Relaxed structures: Pm-3m NiAl(110) on P63mc AlN(10-10)

8 cells of NiAl(110) on 6 of AlN(10-10), with [001] along [1-21-3]; the film is strained by +4.2% and −3.9% in the plane and −0.7% along its normal. The learned potential PET-MAD placed the film on the substrate, for up to three pairs of terminations. DFT then relaxed up to 6 Å on each side of the interface, with the rest of the substrate held and the rest of the film rigid, and the same atoms of each slab alone.

The interface (132 Al, 84 N and 48 Ni atoms), relaxed in r2SCAN+rVV10:
264
Lattice="3.1016 4.9718 0 -12.4063 9.9436 0 0 0 43.2" pbc="T T F"
N -3.103 3.088 7.013
N -0.002 3.088 7.013
N -9.306 8.06 7.013
N -6.205 8.06 7.013
N -3.103 8.06 7.013
N -9.306 13.031 7.013
Al -3.104 4.838 7.209
Al -0.003 4.838 7.209
Al -9.308 9.81 7.209
Al -6.206 9.81 7.209
Al -3.104 9.81 7.209
Al -9.308 14.782 7.209
Al -1.552 2.504 7.779
Al 1.55 2.504 7.779
N -4.655 5.576 7.842
N -1.553 5.576 7.842
N 1.548 5.576 7.842
Al -7.755 7.476 7.779
Al -4.653 7.476 7.779
Al -1.552 7.476 7.779
N -10.858 10.548 7.842
N -7.757 10.548 7.842
N -4.655 10.548 7.842
Al -7.755 12.448 7.779
N -1.552 3.065 9.652
N 1.55 3.065 9.652
Al -4.654 4.949 9.688
Al -1.552 4.949 9.688
Al 1.55 4.949 9.688
N -7.755 8.037 9.652
N -4.654 8.037 9.652
N -1.552 8.037 9.652
Al -10.857 9.921 9.688
Al -7.755 9.921 9.688
Al -4.654 9.921 9.688
N -7.755 13.008 9.652
N -0.002 0.586 10.539
Al -3.103 2.49 10.535
Al -0.001 2.49 10.535
N -6.205 5.558 10.539
N -3.103 5.558 10.539
N -0.002 5.558 10.539
Al -9.306 7.461 10.535
Al -6.204 7.461 10.535
Al -3.103 7.461 10.535
N -9.306 10.53 10.539
N -6.205 10.53 10.539
Al -9.306 12.433 10.535
N -3.102 3.066 12.333
N 0 3.066 12.333
Al -3.102 4.963 12.333
Al 0 4.963 12.333
N -9.305 8.038 12.333
N -6.203 8.038 12.333
N -3.102 8.038 12.333
Al -9.305 9.935 12.333
Al -6.203 9.935 12.333
Al -3.102 9.935 12.333
N -9.305 13.01 12.333
Al -9.305 14.907 12.333
Al -1.551 2.478 13.229
N -4.652 5.552 13.229
N -1.551 5.552 13.229
N 1.551 5.552 13.229
Al -7.754 7.449 13.229
Al -4.652 7.449 13.229
Al -1.551 7.449 13.229
N -10.855 10.524 13.229
N -7.754 10.524 13.229
N -4.652 10.524 13.229
Al -10.855 12.421 13.229
Al -7.754 12.421 13.229
N -1.551 3.066 15.019
N 1.551 3.066 15.019
Al -4.652 4.963 15.019
Al -1.551 4.963 15.019
Al 1.551 4.963 15.019
N -7.754 8.038 15.019
N -4.652 8.038 15.019
N -1.551 8.038 15.019
Al -10.856 9.935 15.019
Al -7.754 9.935 15.019
Al -4.652 9.935 15.019
N -7.754 13.01 15.019
N 0 0.58 15.915
Al 0 2.478 15.915
N -6.203 5.552 15.915
N -3.102 5.552 15.915
N 0 5.552 15.915
Al -6.203 7.449 15.915
Al -3.102 7.449 15.915
Al 0 7.449 15.915
N -9.305 10.524 15.915
N -6.203 10.524 15.915
Al -9.305 12.421 15.915
Al -6.203 12.421 15.915
N -3.102 3.066 17.705
N 0 3.066 17.705
Al -3.102 4.963 17.705
Al 0 4.963 17.705
N -9.305 8.038 17.705
N -6.203 8.038 17.705
N -3.102 8.038 17.705
Al -9.305 9.935 17.705
Al -6.203 9.935 17.705
Al -3.102 9.935 17.705
N -9.305 13.01 17.705
Al -9.305 14.907 17.705
Al -1.551 2.478 18.601
N -4.652 5.552 18.601
N -1.551 5.552 18.601
N 1.551 5.552 18.601
Al -7.754 7.449 18.601
Al -4.652 7.449 18.601
Al -1.551 7.449 18.601
N -10.855 10.524 18.601
N -7.754 10.524 18.601
N -4.652 10.524 18.601
Al -10.855 12.421 18.601
Al -7.754 12.421 18.601
N -1.546 3.066 20.396
N 1.528 3.063 20.384
Al -4.635 4.976 20.397
Al -1.536 4.965 20.406
Al 1.535 4.961 20.407
N -7.756 8.036 20.394
N -1.522 8.045 20.386
N -4.646 8.053 20.379
Al -10.877 9.921 20.388
Al -7.748 9.928 20.398
Al -4.646 9.95 20.402
N -7.76 12.996 20.382
Al -3.087 7.458 21.236
Al -9.322 12.391 21.231
N -0.019 0.574 21.298
Al -3.083 2.48 21.307
Al -0.011 2.47 21.306
N -6.188 5.589 21.263
N -3.079 5.566 21.291
Al -6.196 7.481 21.291
N -9.321 10.5 21.258
N -6.2 10.51 21.318
Al -6.205 12.396 21.278
N 0.001 5.545 21.355
N -3.08 8.119 22.979
Al -9.35 9.877 23.037
N -9.35 12.986 22.987
N -0.016 3.033 23.122
N -3.04 3.118 23.097
Al 3.061 4.918 23.09
Al -6.164 5.026 23.057
Al -3.043 5.018 23.116
N -9.333 7.993 23.069
N -6.181 8.085 23.093
Al -0.022 4.944 23.191
Al -6.182 9.972 23.17
N -4.606 5.62 23.891
Al -4.574 7.467 23.879
Al -1.562 7.588 23.891
N -10.89 10.444 23.913
N -7.836 10.505 23.947
Al -10.817 12.312 23.928
Al -7.848 12.397 23.9
N -1.539 5.697 24.033
Al -7.755 7.506 24.022
N -4.572 10.577 23.987
Al -1.548 2.433 24.082
N 1.546 5.453 24.091
Al -8.42 10.111 25.787
Al -3.91 10.55 25.846
Al 1.731 4.531 25.884
Ni -4.533 5.87 25.913
Ni -10.913 9.856 25.852
Al -1.749 6.101 25.979
Al -3.438 3.691 26.221
Ni -2.765 8.314 26.181
Ni -9.618 12.331 26.224
Ni -0.958 3.901 26.302
Al -5.338 8.124 26.333
Al 0.33 1.995 26.35
Ni 0.926 6.712 26.383
Ni -7.737 7.868 26.416
Al -7.032 12.605 26.378
Ni -6.181 10.348 26.505
Ni -0.599 0.665 28.126
Al -5.051 4.694 28.105
Ni -2.546 5.007 28.087
Al -0.016 5.31 28.107
Al -3.533 7.135 28.116
Al -10.422 10.953 28.127
Al -8.829 13.514 28.14
Ni -6.038 6.827 28.205
Ni -1.004 7.455 28.217
Ni -4.378 9.387 28.168
Ni -7.995 11.263 28.164
Al -1.534 2.86 28.326
Ni 1.066 3.23 28.252
Ni -9.417 8.85 28.259
Al -6.947 9.093 28.309
Al -5.403 11.571 28.307
Ni -4.26 5.941 30.143
Al 0.218 1.917 30.187
Al -3.287 3.788 30.185
Ni -0.701 4.111 30.226
Al 1.801 4.443 30.203
Al -6.756 5.635 30.217
Al -1.763 6.234 30.176
Ni 0.74 6.565 30.214
Al -5.198 8.127 30.187
Ni -2.699 8.43 30.16
Ni -11.198 9.719 30.16
Al -8.69 10.035 30.229
Ni -9.667 12.194 30.175
Al -7.163 12.5 30.192
Ni -7.727 7.832 30.262
Ni -6.169 10.319 30.253
Ni -0.558 0.681 32.213
Al -1.527 2.857 32.206
Ni 0.993 3.167 32.213
Al -5.016 4.721 32.206
Ni -2.496 5.032 32.213
Al 0.024 5.343 32.206
Ni -5.986 6.896 32.213
Al -3.465 7.207 32.206
Ni -0.945 7.518 32.213
Ni -9.475 8.76 32.213
Al -6.955 9.072 32.206
Ni -4.435 9.382 32.213
Al -10.444 10.936 32.206
Ni -7.924 11.246 32.213
Al -5.404 11.557 32.206
Al -8.893 13.422 32.206
Al 0.217 1.925 34.218
Al -3.272 3.79 34.218
Ni -0.752 4.1 34.166
Al 1.768 4.411 34.218
Al -6.762 5.654 34.218
Ni -4.242 5.964 34.166
Al -1.722 6.276 34.218
Ni 0.798 6.586 34.166
Ni -7.731 7.829 34.166
Al -5.211 8.14 34.218
Ni -2.691 8.45 34.166
Ni -11.22 9.693 34.166
Al -8.7 10.004 34.218
Ni -6.18 10.315 34.166
Ni -9.669 12.179 34.166
Al -7.149 12.49 34.218
Ni -0.557 0.683 36.116
Ni 0.994 3.169 36.116
Ni -2.496 5.034 36.116
Ni -5.985 6.898 36.116
Ni -0.945 7.519 36.116
Ni -9.474 8.762 36.116
Ni -4.434 9.384 36.116
Ni -7.923 11.248 36.116
Al -1.527 2.859 36.276
Al -5.016 4.724 36.276
Al 0.024 5.345 36.276
Al -3.466 7.21 36.276
Al -6.955 9.074 36.276
Al -10.444 10.938 36.276
Al -5.404 11.56 36.276
Al -8.893 13.424 36.276

The strained slab of Pm-3m NiAl(110) alone (48 Al and 48 Ni atoms), relaxed in r2SCAN+rVV10:
96
Lattice="3.1016 4.9718 0 -12.4063 9.9436 0 0 0 24" pbc="T T F"
Al 0.225 1.908 6.876
Al -3.265 3.773 6.876
Al 1.776 4.394 6.876
Al -6.754 5.637 6.876
Al -1.714 6.259 6.876
Al -5.203 8.123 6.876
Al -8.692 9.988 6.876
Al -7.142 12.473 6.876
Ni -0.745 4.083 7.088
Ni -4.234 5.948 7.088
Ni 0.806 6.569 7.088
Ni -7.723 7.812 7.088
Ni -2.683 8.434 7.088
Ni -11.212 9.677 7.088
Ni -6.172 10.298 7.088
Ni -9.662 12.163 7.088
Ni -0.55 0.665 8.998
Al -1.52 2.84 8.97
Ni 1 3.151 8.997
Al -5.009 4.705 8.97
Ni -2.489 5.016 8.997
Al 0.031 5.326 8.97
Ni -5.979 6.88 8.997
Al -3.458 7.191 8.97
Ni -0.939 7.501 8.997
Ni -9.468 8.744 8.997
Al -6.948 9.055 8.97
Ni -4.428 9.366 8.997
Al -10.437 10.92 8.97
Ni -7.917 11.23 8.998
Al -5.397 11.541 8.97
Al -8.886 13.405 8.97
Al 0.225 1.908 10.989
Al -3.265 3.772 10.988
Ni -0.744 4.083 10.976
Al 1.776 4.394 10.988
Al -6.754 5.637 10.988
Ni -4.234 5.948 10.976
Al -1.714 6.258 10.988
Ni 0.806 6.569 10.976
Ni -7.723 7.812 10.976
Al -5.203 8.123 10.988
Ni -2.683 8.434 10.976
Ni -11.212 9.676 10.976
Al -8.692 9.987 10.988
Ni -6.172 10.298 10.976
Ni -9.661 12.163 10.976
Al -7.141 12.473 10.988
Ni -0.551 0.665 13.001
Al -1.52 2.84 12.994
Ni 1 3.151 13.001
Al -5.009 4.705 12.994
Ni -2.489 5.015 13.001
Al 0.031 5.326 12.994
Ni -5.978 6.88 13.001
Al -3.458 7.191 12.994
Ni -0.938 7.501 13.001
Ni -9.468 8.744 13.001
Al -6.948 9.055 12.994
Ni -4.428 9.366 13.001
Al -10.437 10.92 12.994
Ni -7.917 11.23 13.001
Al -5.397 11.541 12.994
Al -8.886 13.405 12.994
Al 0.224 1.909 15.007
Al -3.265 3.773 15.007
Ni -0.745 4.083 14.954
Al 1.775 4.395 15.007
Al -6.755 5.638 15.007
Ni -4.235 5.948 14.954
Al -1.714 6.259 15.007
Ni 0.805 6.569 14.954
Ni -7.724 7.812 14.954
Al -5.204 8.124 15.007
Ni -2.684 8.434 14.954
Ni -11.213 9.677 14.954
Al -8.693 9.988 15.007
Ni -6.173 10.298 14.954
Ni -9.662 12.163 14.954
Al -7.142 12.474 15.007
Ni -0.55 0.667 16.904
Ni 1.001 3.153 16.904
Ni -2.488 5.017 16.904
Ni -5.978 6.882 16.904
Ni -0.938 7.503 16.904
Ni -9.467 8.746 16.904
Ni -4.427 9.367 16.904
Ni -7.916 11.232 16.904
Al -1.52 2.843 17.064
Al -5.009 4.707 17.064
Al 0.031 5.329 17.064
Al -3.459 7.193 17.064
Al -6.948 9.058 17.064
Al -10.437 10.922 17.064
Al -5.397 11.543 17.064
Al -8.886 13.408 17.064
